Relaxed surfaces of SnHfO4 (P21212)

Miller indices refer to the conventional cell with roughly a = 5.2 Å, b = 4.8 Å, c = 5.7 Å. A slab's termination, or an adsorbate's site, needn't be the most stable one. Unless it was free, the lattice is the bulk crystal's, which may come from another functional.

A (001) slab (4 Hf, 16 O and 4 Sn atoms), relaxed in r2SCAN with the first 12 atoms held:
24
Lattice="4.8573 0 0 0 5.2009 0 0 0 25.2638" pbc="T T F"
O 1.077 0.897 10.361
O 3.781 4.304 10.361
Hf 0 2.6 10.81
Hf 2.429 0 11.59
O 3.505 1.704 12.039
O 1.352 3.497 12.039
O 1.302 0.906 13.225
O 3.555 4.295 13.225
Sn 2.429 2.6 13.636
Sn 0 0 14.489
O 3.731 1.695 14.9
O 1.127 3.506 14.9
O 1.243 1.125 7.474
O 3.614 4.076 7.474
Sn 2.429 2.6 8.068
Sn 0 0 8.679
O 3.734 1.63 9.197
O 1.123 3.571 9.197
O 1.098 0.96 16.055
O 3.759 4.241 16.055
Hf 0 2.6 16.646
Hf 2.429 0 17.109
O 3.608 1.47 17.756
O 1.249 3.731 17.756

A (101) slab (6 Hf, 24 O and 6 Sn atoms), relaxed in r2SCAN:
36
Lattice="4.8573 0 0 0 7.7345 0 0 0 26.0176" pbc="T T F"
O 1.775 0.191 7.348
O 3.655 4.815 7.996
O 1.044 3.175 8.238
Sn 2.584 6.377 8.242
Hf 2.272 1.715 8.561
O 3.768 0.118 8.948
O 1.103 5.969 9.504
Hf 4.813 4.131 9.569
O 3.488 2.646 9.98
O 1.349 1.11 10.236
Sn 4.827 7.378 10.56
O 3.69 5.641 10.743
O 1.28 3.812 11.25
Sn 2.407 2.112 11.759
O 3.681 0.564 11.991
Hf 2.34 5.277 12.211
O 1.015 6.828 12.233
O 3.488 3.526 12.779
O 1.06 1.72 13.239
O 3.443 6.153 13.784
Hf 4.768 7.703 13.807
O 1.252 4.682 14.027
Sn 4.836 3.134 14.258
O 3.709 1.433 14.767
O 1.261 7.339 15.275
Sn 2.399 5.602 15.458
O 3.778 4.136 15.781
O 1.059 2.6 16.037
Hf 2.385 1.114 16.449
O 3.531 7.011 16.514
O 1.339 5.128 17.07
Hf 4.701 3.531 17.457
O 3.473 2.071 17.78
Sn 0.156 6.603 17.776
O 1.226 0.431 18.022
O 4.203 5.055 18.67

A (111) slab (8 Hf, 32 O and 8 Sn atoms), relaxed in r2SCAN with the first 20 atoms held:
48
Lattice="7.1164 0 0 3.3154 6.7361 0 0 0 26.5073" pbc="T T F"
O 3.236 2.853 10.97
Hf 5.216 3.036 11.526
Sn 6.874 6.374 11.507
O 7.196 2.457 11.609
O 5.109 0.888 11.89
Hf 8.774 3.7 11.938
Sn 7.116 0.362 11.957
O 2.008 0.536 12.457
O 3.088 5.197 12.625
O 7.343 4.981 12.973
O 4.948 3.238 13.534
O 2.168 3.054 13.831
O 7.037 0.982 13.987
Hf 1.901 1.166 14.543
Sn 3.558 4.503 14.524
O 3.881 0.586 14.626
O 5.109 5.753 14.907
Hf 5.459 1.829 14.954
Sn 7.116 5.227 14.973
O 9.124 5.401 15.474
O 1.212 0.229 7.57
O 5.515 0.038 7.818
O 6.64 4.737 7.904
O 3.383 4.203 8.37
Sn 6.906 1.283 8.533
Hf 8.472 4.985 8.517
O 8.404 2.724 8.709
Hf 5.045 5.506 8.754
Sn 3.271 2.24 9.021
O 5.327 2.378 9.352
O 3.11 0.33 9.606
O 3.574 6.733 10.026
O 8.294 5.103 10.51
O 5.532 4.884 10.779
O 6.86 3.333 15.706
O 3.944 3.065 15.934
O 1.577 1.351 16.501
O 5.783 1.179 16.809
O 7.072 5.846 17.083
Hf 9.121 6.023 17.485
Sn 7.212 2.62 17.689
O 3.871 5.259 17.71
Hf 2.066 0.083 17.924
Sn 3.781 3.197 17.941
O 8.851 3.862 18.065
O 5.654 3.442 18.597
O 7.427 0.844 18.706
O 3.286 1.425 18.709

A (102) slab (10 Hf, 40 O and 10 Sn atoms), relaxed in r2SCAN:
60
Lattice="4.8573 0 0 0 11.8731 0 0 0 26.8902" pbc="T T F"
O 0.705 5.389 7.428
O 1.013 2.48 7.516
O 1.408 8.392 7.514
O 1.683 11.296 7.483
Hf 2.231 1.125 8.245
Sn 0.148 7.075 8.251
Hf 0.126 3.867 8.593
Sn 2.338 9.784 8.597
O 3.702 5.602 9.126
O 3.593 11.459 9.122
O 3.487 2.532 9.224
O 3.796 8.466 9.216
O 1.291 1.145 10.028
O 1.095 7.086 10.077
O 1.348 4.058 10.161
O 1.135 9.986 10.229
Hf 2.491 5.734 10.682
Sn 4.806 11.623 10.692
Sn 2.461 2.518 11.117
Hf 0.022 8.429 11.204
O 3.57 4.167 11.65
O 3.756 10.09 11.683
O 3.715 1.098 11.825
O 3.52 7.072 11.858
O 1.048 11.65 12.52
O 1.334 5.734 12.556
O 1.12 2.659 12.659
O 1.342 8.588 12.738
Sn 0.024 4.342 13.195
Hf 2.416 10.293 13.196
Hf 4.844 1.098 13.694
Sn 2.452 7.049 13.696
O 3.77 2.803 14.152
O 3.549 8.732 14.231
O 3.762 5.657 14.334
O 3.476 11.614 14.371
O 1.091 4.319 15.032
O 1.287 10.293 15.065
O 1.327 1.301 15.207
O 1.141 7.224 15.24
Hf 2.451 2.962 15.686
Sn 0.033 8.873 15.773
Hf 0.062 5.657 16.209
Sn 2.378 11.641 16.199
O 3.564 1.405 16.661
O 3.777 7.333 16.729
O 3.524 4.305 16.814
O 3.72 10.247 16.862
O 1.367 2.925 17.674
O 1.058 8.859 17.666
O 1.273 5.789 17.764
O 1.165 11.805 17.768
Sn 4.766 1.607 18.293
Hf 2.554 7.524 18.298
Sn 2.577 4.316 18.639
Hf 4.66 10.266 18.645
O 4.111 0.095 19.407
O 3.836 2.999 19.376
O 3.442 8.911 19.374
O 3.134 6.003 19.463

A (011) slab (6 Hf, 24 O and 6 Sn atoms), relaxed in r2SCAN:
36
Lattice="5.2009 0 0 0 7.5078 0 0 0 24.8937" pbc="T T F"
O 3.604 0.677 7.56
O 1.548 4.475 7.579
O 0.891 1.594 8.198
O 4.26 5.307 8.214
Hf 5.096 7.175 8.224
Sn 0.065 3.431 8.306
O 3.503 2.995 9.163
O 1.729 6.811 9.167
Sn 2.613 1.175 9.269
Hf 2.548 4.972 9.294
O 4.333 0.127 10.025
O 0.918 3.921 10.092
O 1.732 1.318 11.126
O 3.492 5.038 11.208
Sn 0.039 0.336 11.85
Hf 5.185 4.08 11.878
O 4.337 2.236 11.966
O 0.913 6.036 12.004
O 1.737 3.701 12.928
O 3.513 7.408 12.89
Hf 2.585 1.856 13.015
Sn 2.639 5.601 13.043
O 0.892 0.899 13.686
O 4.333 4.618 13.767
O 3.519 2.016 14.802
O 1.733 5.809 14.869
Hf 5.148 0.964 15.6
Sn 0.012 4.761 15.625
O 0.903 2.941 15.731
O 4.329 6.633 15.727
Sn 2.666 2.506 16.587
O 1.66 0.63 16.68
O 3.491 4.343 16.696
Hf 2.496 6.269 16.67
O 4.148 1.462 17.315
O 1.003 5.259 17.334

A (012) slab (10 Hf, 40 O and 10 Sn atoms), relaxed in r2SCAN:
60
Lattice="5.2009 0 0 0 11.2759 0 0 0 26.7694" pbc="T T F"
O 1.846 0.444 7.438
O 0.919 2.93 7.62
O 1.076 8.692 7.685
O 1.334 5.968 8.327
Hf 2.31 10.061 8.297
Sn 0.029 4.448 8.398
Sn 2.39 1.943 8.611
O 3.405 3.675 8.907
O 4.123 6.148 8.867
O 3.876 0.494 9.017
Hf 0.233 7.736 9.185
O 3.758 8.996 9.246
Hf 2.559 5.482 9.948
O 1.207 9.92 10.042
O 0.897 4.241 10.24
O 1.551 1.469 10.422
O 1.821 7.294 10.441
Sn 5.106 0.258 10.597
Sn 2.827 8.887 11.203
O 4.51 7.753 11.337
O 4.217 1.97 11.497
O 3.529 4.866 11.69
O 3.534 10.705 11.658
Hf 0.012 3.688 11.956
Hf 2.545 1.219 12.443
O 0.831 0.09 12.555
O 0.954 5.516 12.755
O 1.741 3.023 12.871
O 1.759 8.512 12.88
Sn 0.082 7.297 13.137
Sn 2.682 4.793 13.632
O 4.36 3.578 13.889
O 4.341 9.067 13.898
O 3.554 6.574 14.015
O 3.432 0.724 14.214
Hf 5.145 10.871 14.326
Hf 2.612 8.402 14.813
O 0.934 1.385 15.111
O 0.929 7.224 15.08
O 1.617 10.12 15.272
O 1.909 4.337 15.432
Sn 0.227 3.203 15.567
Sn 2.505 0.556 16.172
O 4.422 4.796 16.329
O 4.151 10.621 16.347
O 3.497 7.849 16.53
O 3.808 2.17 16.727
Hf 5.159 6.608 16.822
O 1.158 3.094 17.523
Hf 2.833 4.354 17.584
O 1.275 0.32 17.753
O 1.523 5.942 17.902
O 0.804 8.415 17.862
Sn 4.99 10.147 18.159
O 3.935 6.122 18.443
Sn 2.629 7.642 18.372
Hf 4.91 2.029 18.473
O 3.677 3.398 19.085
O 3.52 9.16 19.149
O 4.446 0.371 19.331
